Relaxed structures: amorphous Si56Y30Al14 oxynitride with 50% N

A learned potential made each cell by melting and quenching, and DFT then relaxed it at 0 K.

A cell of the glass, with its volume free (Al6N30O30Si24Y12), relaxed in r2SCAN+rVV10:
102
Lattice="10.7177 0 0 0 10.7177 0 0 0 10.7177" pbc="T T T"
Si 2.731 8.93 0.022
Al 10.073 3.195 0.612
N 7.452 9.73 0.624
N 9.083 1.341 0.737
N 3.461 7.551 0.737
Si 6.972 4.035 1.08
O 2.673 2.303 1.214
N 2.88 4.982 1.3
N 5.778 2.885 1.358
O 10.115 9.292 1.369
N 2.009 9.809 1.432
O 6.568 5.542 1.616
O 8.618 7.276 1.575
Si 8.493 8.931 1.663
N 8.505 3.662 1.806
Si 2.613 6.546 1.854
Al 2.708 0.752 2.039
Si 2.162 3.662 2.008
N 4.509 0.555 2.141
N 0.449 3.604 2.132
N 0.993 7.072 2.069
O 6.014 8.049 2.119
Si 0.758 8.755 2.226
Si 8.604 1.952 2.293
Si 5.64 1.749 2.604
Y 10.026 5.582 2.553
Y 4.364 9.088 2.906
N 7.23 1.189 2.96
Al 6.657 6.706 2.968
O 8.321 9.313 3.274
O 9.715 1.668 3.442
O 3.377 6.775 3.375
O 1.634 0.942 3.494
Al 0.545 2.442 3.601
O 2.293 3.355 3.702
N 0.468 9.169 3.823
Si 7.417 10.533 3.937
O 8.127 6.524 4.009
O 5.175 2.345 4.136
O 5.897 10.052 4.202
O 7.035 4.198 4.512
O 5.641 6.902 4.541
Si 1.426 10.339 4.51
Si 4.136 6.297 4.769
N 3.044 9.778 4.787
O 9.613 4.928 4.987
Si 8.013 5.342 5.123
Si 5.657 3.585 5.159
N 4.348 4.677 5.191
Al 2.77 3.744 5.378
O 8.126 10.688 5.386
Y 4.654 0.549 5.546
O 0.188 2.851 5.476
Y 9.751 8.983 5.495
N 0.537 0.254 5.903
N 1.521 5.081 5.891
Si 10.709 4.436 6.129
N 3.337 7.128 6.127
Si 3.467 8.86 6.219
Si 10.365 1.604 6.471
N 3.173 2.251 6.486
O 5.104 9.077 6.504
N 5.99 2.862 6.679
O 7.548 5.578 6.662
Si 1.763 6.563 6.729
N 0.655 7.872 6.807
O 8.881 1.88 7.032
Al 2.005 0.807 7.121
O 8.097 8.76 7.123
Y 6.095 7.272 7.234
N 2.847 9.915 7.367
Y 7.336 0.305 7.499
Si 4.571 2.45 7.605
N 10.073 4.437 7.67
O 0.616 1.805 7.823
N 5.002 0.794 7.985
Y 7.835 3.65 8.09
N 1.552 6.235 8.54
Si 0.692 7.794 8.59
Si 8.627 8.654 8.703
Si 3.719 10.549 8.662
Si 0.412 4.92 8.947
O 4.467 3.351 8.979
O 1.775 3.856 9.037
O 4.987 6.645 8.968
N 9.813 7.578 9.119
N 8.902 10.307 9.124
N 2.599 1.071 9.152
Si 1.5 2.28 9.198
O 7.267 7.818 9.209
O 6.998 1.315 9.639
N 1.455 8.876 9.637
Y 3.503 5.34 9.786
O 7.257 4.331 10.133
N 4.149 9.766 10.091
O 0.447 2.097 10.371
N 10.243 4.823 10.388
Y 8.539 6.22 10.363
Y 0.182 10.585 10.43
Si 8.047 0.364 10.498
Y 4.835 1.599 10.516
Y 5.639 8.148 10.678

A cell of the glass, with its volume free (Al6N29O29Si22Y13), relaxed in r2SCAN+rVV10:
99
Lattice="10.6376 0 0 0 10.6376 0 0 0 10.6376" pbc="T T T"
N 0.08 2.356 0.04
O 2.579 3.939 0.134
Y 0.382 4.767 0.11
Y 4.892 5.306 0.076
Y 1.817 8.585 0.417
O 3.821 7.147 0.463
N 5.039 1.466 0.658
O 8.348 0.413 0.807
Si 3.27 0.766 0.805
Si 7.993 4.622 0.932
N 6.946 5.94 1.027
O 9.059 8.419 1.044
O 0.271 10.46 1.077
O 7.131 3.219 1.273
Al 5.421 10.17 1.295
Si 0.621 1.503 1.409
Si 9.333 9.972 1.388
N 3.57 9.888 1.497
N 2.259 1.777 1.652
Si 5.599 2.731 1.822
O 9.378 4.785 1.848
N 4.619 4.096 1.922
Al 2.813 3.555 2.009
O 1.541 4.84 2.198
N 1.166 7.558 2.321
O 5.085 7.837 2.846
N 6.377 10.227 2.865
O 9.394 9.915 3.044
N 0.118 1.756 3.131
Y 9.437 7.375 3.068
Y 5.856 5.832 3.178
Si 1.522 6.149 3.206
N 5.614 2.215 3.498
O 8.203 1.641 3.57
Y 2.805 8.873 3.563
Si 9.532 0.732 3.824
Si 6.713 0.951 3.839
Si 5.837 8.897 3.823
N 2.814 2.988 3.852
Y 9.495 4.064 4.048
Si 1.631 1.807 4.126
O 2.934 6.422 4.086
N 7.957 5.622 4.164
O 2.08 0.248 4.382
Si 4.416 3.127 4.43
N 0.266 5.934 4.369
N 7.019 8.189 4.747
O 4.562 9.411 4.749
N 4.858 4.7 4.86
O 1.152 8.476 5.17
Si 7.79 6.824 5.331
O 9.61 0.25 5.354
O 6.761 0.472 5.406
Si 3.604 5.642 5.479
Si 0.271 7.16 5.604
N 1 2.211 5.748
N 9.278 7.567 5.715
O 4.186 2.314 5.913
Y 4.752 0.257 6.232
O 9.016 3.154 6.182
N 2.363 4.739 6.199
Y 0.87 10.376 6.329
Al 2.589 2.947 6.447
Y 8.185 9.563 6.472
N 4.114 6.882 6.601
O 6.919 6.334 6.735
Si 10.46 2.764 6.881
N 0.934 6.845 7.23
O 2.797 10.518 7.243
Si 5.599 7.167 7.377
O 5.946 8.855 7.442
Si 1.352 5.146 7.496
N 10.592 4.24 7.818
Y 8.262 4.62 7.903
Al 2.822 7.13 7.931
O 10.406 9.132 7.874
O 10.473 1.484 8.01
N 2.33 2.729 8.252
Si 10.43 7.59 8.388
O 8.95 6.874 8.48
N 4.976 0.425 8.609
N 7.841 10.259 8.623
Si 3.36 10.333 8.749
N 2.475 5.492 8.799
Si 6.259 9.906 8.844
O 7.067 2.677 8.884
N 3.343 8.611 9.001
N 5.597 6.818 9.053
O 4.644 3.643 9.24
Si 3.008 3.908 9.189
Al 1.199 1.755 9.286
Al 5.485 2.077 9.425
Y 8.706 1.457 9.604
N 2.408 0.435 9.929
O 0.454 7.282 9.851
Si 4.635 7.975 9.962
O 8.722 4.567 10.084
Y 7.684 7.514 10.208
N 5.865 9.122 10.382

A cell of the glass, with its volume free (Al6N30O30Si24Y12), relaxed in r2SCAN+rVV10:
102
Lattice="10.7773 0 0 0 10.7773 0 0 0 10.7773" pbc="T T T"
N 8.767 2.319 0.299
N 5.981 9.065 0.419
N 3.411 10.758 0.382
O 5.898 0.911 0.541
Y 2.518 2.073 0.73
O 3.119 7.754 0.741
Si 10.231 1.619 0.879
Si 4.946 10.379 1.019
N 7.281 6.375 1.067
Si 9.04 6.536 1.126
N 9.37 8.242 1.134
O 6.618 3.875 1.6
N 9.839 0.144 1.704
N 0.336 2.762 1.782
N 1.581 5.566 1.874
O 4.868 6.093 1.934
Y 7.472 1.708 2.119
N 9.567 5.273 2.201
Si 6.361 5.389 2.152
Si 9.864 9.341 2.327
Si 0.369 4.494 2.354
Y 6.85 8.509 2.493
O 3.215 2.71 2.619
O 4.88 10.002 2.62
Y 2.985 6.966 2.778
O 0.671 9.078 2.805
O 7.325 10.555 2.963
O 5.629 1.756 3.328
Al 10.774 2.095 3.544
O 8.94 8.653 3.571
Si 4.244 2.473 3.782
N 6.749 5.577 3.8
Al 5.895 0.033 4.012
N 8.913 2.27 3.952
N 0.406 3.941 4.043
N 1.211 0.814 4.154
Y 8.824 4.709 4.223
Si 1.114 9.909 4.155
O 4.62 3.94 4.533
O 6.057 8.996 4.568
O 2.521 9.115 4.575
Si 5.453 5.316 4.841
N 3.853 1.519 5.149
N 4.428 6.679 5.102
Si 9.458 8.257 5.07
N 9.766 6.624 5.221
N 10.755 9.377 5.32
Si 8.241 1.701 5.376
O 6.772 0.979 5.494
Si 2.211 1.255 5.544
Si 0.932 3.944 5.602
Si 5.363 8.043 5.662
O 1.453 5.475 6.125
Si 2.746 9.358 6.224
O 9.397 0.917 6.283
N 1.47 2.598 6.311
O 7.924 3.133 6.276
N 8.569 9.056 6.32
O 5.97 4.825 6.395
Si 10.683 6.1 6.487
Si 9.834 10.161 6.513
O 10.177 4.412 6.568
N 4.392 9.159 6.565
Y 5.205 2.406 6.702
N 6.592 7.338 6.695
N 2.098 0.033 6.754
O 2.057 8.034 6.976
Y 3.433 6.133 7.263
Si 8.875 3.757 7.477
Si 6.603 5.857 7.523
Si 7.49 8.563 7.505
O 3.734 3.922 7.612
N 10.606 6.837 7.978
O 10.546 10 7.99
N 8.155 5.261 8.089
Al 0.788 8.453 8.112
Si 4.83 9.873 8.089
Y 0.794 1.589 8.227
N 6.469 9.685 8.205
O 4.674 0.763 8.355
N 9.402 2.569 8.493
O 5.555 5.958 8.744
Si 9.168 6.596 8.916
N 8.249 8.035 9.001
O 4.003 8.875 9.135
O 6.822 2.362 9.18
Si 3.215 3.885 9.189
O 1.741 3.185 9.386
O 2.926 5.559 9.391
Si 8.326 1.727 9.528
O 8.323 0.09 9.685
N 1.198 8.584 9.848
Al 5.243 1.718 9.875
Al 7.172 9.45 9.861
N 4.202 3.107 10.263
Y 10.163 9.738 10.341
O 0.395 1.024 10.408
N 9.631 5.916 10.384
Al 2.802 9.199 10.456
Y 7.852 4.33 10.592
Y 1.259 6.39 10.597
Y 5.045 7.048 10.619

A cell of the glass, with its volume free (Al5N30O30Si24Y13), relaxed in r2SCAN+rVV10:
102
Lattice="10.9506 0 0 0 10.9506 0 0 0 10.9506" pbc="T T T"
Si 0.346 0.166 0.165
Si 5.536 4.897 0.277
Si 7.66 6.713 0.44
O 0.841 7.636 0.444
O 4.682 0.856 0.547
O 7.075 10.835 0.475
N 2.002 10.744 0.619
Si 5.519 10.386 0.739
N 2.487 2.629 0.825
N 7.222 5.087 0.825
N 9.224 7.255 0.992
Al 8.857 10.55 1.012
N 10.13 1.02 1.119
Si 3.064 1.069 1.225
O 2.451 5.355 1.351
O 4.781 4.11 1.51
Y 0.243 5.854 1.602
O 7.8 2.644 1.741
Si 3.145 3.909 1.707
Y 4.643 7.729 1.74
O 6.892 7.464 1.833
Si 7.96 4.233 2.19
Al 9.536 2.202 2.278
O 5.35 9.889 2.341
Si 8.395 7.961 2.449
N 9.796 4.121 2.481
N 8.507 9.598 2.486
N 3.578 0.978 2.87
O 2.997 3.673 3.371
Si 4.843 0.063 3.468
O 3.483 8.203 3.545
N 7.377 4.525 3.744
Al 8.172 10.734 3.805
O 6.421 0.574 3.902
N 9.163 1.338 3.893
O 1.031 5.287 3.889
Si 10.703 4.172 4.019
N 8.675 7.174 3.973
O 3.718 5.856 4.284
O 0.002 8.521 4.268
N 0.491 2.738 4.36
Si 2.536 4.794 4.507
Si 8.277 5.621 4.666
Y 2.651 1.876 4.776
Y 1.874 9.301 4.799
Si 10.588 1.394 4.914
Si 3.947 7.344 4.879
O 4.261 10.469 4.88
O 1.041 0.373 4.989
Y 7.374 2.463 4.961
Si 9.543 8.317 5.016
O 9.714 4.845 5.14
O 5.594 7.411 5.105
N 8.57 9.729 5.301
N 2.632 4.093 6.041
Y 6.07 9.8 6.028
N 7.662 5.832 6.215
N 3.126 7.916 6.169
N 10.039 1.181 6.473
Si 6.29 6.783 6.512
O 9.779 7.684 6.54
N 7.3 0.654 6.602
Si 8.871 10.893 6.593
O 3.297 1.321 6.918
N 6.768 3.217 7.028
O 6.635 8.148 7.288
N 0.975 9.108 7.259
Si 1.767 4.627 7.428
Y 1.07 0.396 7.56
Si 7.124 4.798 7.551
N 5.575 5.709 7.641
Si 2.15 7.852 7.565
N 1.462 6.257 7.709
O 0.385 3.822 7.796
Si 10.335 8.666 7.83
O 4.873 10.018 7.774
Si 6.979 1.697 7.913
Y 4.544 3.589 7.898
Y 10.002 5.704 7.871
N 9.39 10.06 7.978
Si 4.196 0.502 8.098
N 5.39 1.564 8.628
O 8.228 4.864 8.698
O 2.643 4.178 8.843
O 2.943 0.141 9.075
N 10.239 7.586 9.135
Y 5.288 7.914 9.059
N 2.878 8.149 9.117
N 8.076 1.571 9.206
Al 9.463 0.408 9.263
N 0.255 0.967 9.563
Y 0.951 3.074 9.995
O 5.518 3.92 9.957
Y 2.154 6.246 10.043
O 7.116 7.377 10.087
Al 2.968 9.701 10.199
O 0.276 5.002 10.591
Y 6.595 2.089 10.715
Si 10.343 8.112 10.722
N 10.102 9.808 10.816
O 4.703 6.279 10.939
N 4.656 9.183 10.927

A cell of the glass, with its volume free (Al6N29O29Si22Y13), relaxed in r2SCAN+rVV10:
99
Lattice="10.743 0 0 0 10.743 0 0 0 10.743" pbc="T T T"
Si 7.359 1.323 0.148
O 4.378 6.991 0.136
O 9.11 5.552 0.546
Al 8.543 7.256 0.48
N 3.135 2.258 0.838
Al 4.757 5.219 0.766
N 0.277 3.484 0.9
Si 0.623 7.806 0.883
O 7.636 10.604 0.889
N 7.618 2.755 0.993
Al 1.239 1.897 1.15
N 0.973 6.143 1.278
Si 10.451 5.023 1.433
N 6.846 7.982 1.372
N 9.779 8.153 1.55
O 2.033 8.47 1.478
O 6.225 5.387 1.593
Y 3.339 10.287 1.75
O 3.436 4.924 1.917
Si 6.931 9.717 2.052
O 5.405 10.17 2.233
Si 6.206 6.736 2.513
N 1.692 0.974 2.652
Y 7.492 3.791 2.905
O 9.687 4.932 2.893
Y 2.626 6.818 2.941
O 4.78 7.235 3.018
Y 3.268 2.957 3.082
Si 9.458 8.717 3.196
N 7.941 9.659 3.448
O 7.188 6.204 3.634
N 0.065 9.504 3.732
O 8.466 2.06 3.865
Si 1.333 10.585 3.866
N 2.782 9.564 3.974
O 5.237 3.44 4.121
O 1.409 3.459 4.073
Si 9.849 5.871 4.264
Al 7.942 0.525 4.536
N 9.325 7.476 4.452
N 0.816 6.033 4.623
Y 10.367 2.338 5.017
O 8.964 4.865 5.222
Si 1.5 4.584 5.281
O 3.106 7.357 5.324
Si 3.609 8.974 5.299
N 0.971 0.546 5.391
Y 6.983 7.454 5.377
O 6.427 0.652 5.454
Y 0.612 8.19 5.479
Si 4.872 4.094 5.582
N 3.181 4.733 5.592
N 5.205 8.945 5.755
N 5.461 5.673 5.971
N 8.928 0.891 6.211
Si 3.861 6.199 6.249
O 3.329 1.331 6.279
N 0.468 3.964 6.48
Si 6.018 10.199 6.489
Si 2.079 0.305 6.554
O 2.648 9.455 6.639
N 5.254 3.137 6.979
N 7.481 9.425 7.148
Si 8.89 10.331 7.207
Y 9.265 5.556 7.266
O 7.423 6.776 7.431
O 10.454 7.522 7.435
Si 4.32 1.814 7.479
Y 7.319 2.045 7.509
N 5.356 0.396 7.801
O 3.768 6.653 7.813
O 1.596 0.421 8.094
Si 0.701 3.852 8.132
O 7.809 4.057 8.211
Y 5.86 5.152 8.296
N 10.074 9.976 8.304
O 10.688 2.478 8.639
O 2.153 4.244 8.642
Al 7.291 8.132 8.564
Si 10.318 8.373 8.839
O 10.459 4.933 8.933
N 3.488 1.939 8.964
Al 10.267 0.868 9.194
Y 2.975 8.088 9.285
Si 2.42 0.717 9.472
N 8.428 1.316 9.472
O 8.842 7.97 9.546
N 5.859 9.019 9.548
Si 5.123 10.589 9.468
O 6.767 6.679 9.877
N 0.812 8.083 9.925
N 3.469 10.195 9.972
Y 9.028 3.538 10.111
N 4.717 4.127 10.126
O 0.998 0.833 10.413
N 5.667 1.247 10.364
Si 4.379 2.483 10.37
Y 2.132 4.512 10.72
Si 5.839 7.764 10.674

A cell of the glass, with its volume free (Al6N30O30Si24Y12), relaxed in r2SCAN+rVV10:
102
Lattice="10.7978 0 0 0 10.7978 0 0 0 10.7978" pbc="T T T"
N 7.389 1.143 0.021
Y 3.067 1.221 0.199
O 7.884 8.01 0.179
O 4.843 10.484 0.301
Si 2.353 4.849 0.617
Si 10.229 6.01 0.677
N 0.628 4.841 0.873
O 8.731 5.295 0.855
Si 0.671 3.099 0.982
Si 5.084 5.907 1.142
N 9.57 10.7 1.14
N 2.407 3.187 1.163
O 5.489 7.532 1.324
Si 7.967 0.452 1.514
N 6.216 4.738 1.735
N 3.391 5.696 1.711
Al 7.14 8.182 1.735
O 10.452 7.17 1.852
Y 0.821 9.192 1.949
O 6.959 9.956 1.857
O 2.465 0.078 2.125
O 10.434 2.587 2.063
Si 7.726 5.269 2.207
Y 4.601 9.763 2.404
O 4.803 1.656 2.568
N 7.621 1.753 2.618
O 2.865 8.278 2.562
N 7.667 6.828 2.951
Al 9.107 2.681 3.171
Y 3.473 3.313 3.172
Si 3.051 6.742 3.151
O 8.696 4.425 3.267
Si 6.162 1.901 3.484
Si 2.039 0.46 3.7
N 4.591 6.421 3.909
O 2.027 2.018 3.957
Y 10.113 6.056 4.008
O 8.447 10.089 3.991
N 0.67 10.286 4.019
Si 6.315 6.943 4.055
N 5.987 8.649 4.068
N 1.658 6.466 4.179
O 5.808 3.315 4.338
N 6.012 0.582 4.637
O 3.376 10.639 4.552
Al 9.807 0.19 4.653
Si 6.984 9.912 4.653
N 9.568 1.992 4.763
Al 5.081 4.94 4.931
O 0.454 4.194 5.254
Si 4.535 0.505 5.538
N 3.474 4.295 5.527
N 6.497 5.991 5.542
Al 1.877 5.223 5.593
O 9.67 7.565 5.641
Y 0.918 8.753 5.673
Si 10.241 2.997 5.918
Y 4.966 7.796 6.247
O 4.107 1.829 6.309
N 7.223 9.387 6.302
N 9.783 10.097 6.318
O 9.192 4.162 6.511
O 2.807 8.263 6.512
Si 8.794 8.704 6.627
O 4.812 10.174 6.666
Si 3.689 3.294 6.956
Y 7.072 4.006 6.967
N 10.705 1.87 7.185
N 1.417 6.105 7.332
Si 10.38 0.268 7.552
Si 6.178 9.912 7.576
N 2.219 3.33 7.816
Si 2.654 7.257 7.813
O 0.907 10.058 7.83
Y 9.659 5.892 7.947
N 4.132 6.489 7.877
N 4.949 3.902 7.998
N 8.722 7.981 8.128
O 5.692 8.568 8.287
Si 1.65 4.805 8.464
Al 0.714 2.595 8.631
O 7.884 2.593 8.623
N 6.538 0.277 8.695
O 7.631 5.247 8.657
O 0.146 4.282 8.881
Si 4.291 5.207 8.953
O 2.967 0.153 9.127
N 9.514 0.27 9.101
O 2.242 8.22 9.07
Si 7.988 1.091 9.191
Si 1.874 9.807 9.168
Y 6.725 7.112 9.39
N 2.698 5.149 9.762
O 10.323 6.689 10.014
Y 9.58 8.738 9.989
Si 5.798 0.679 10.254
O 4.993 2.103 10.269
Y 6.632 3.678 10.31
N 5.284 5.527 10.283
N 0.54 1.981 10.418
N 0.844 9.952 10.538
Si 10.518 0.485 10.645
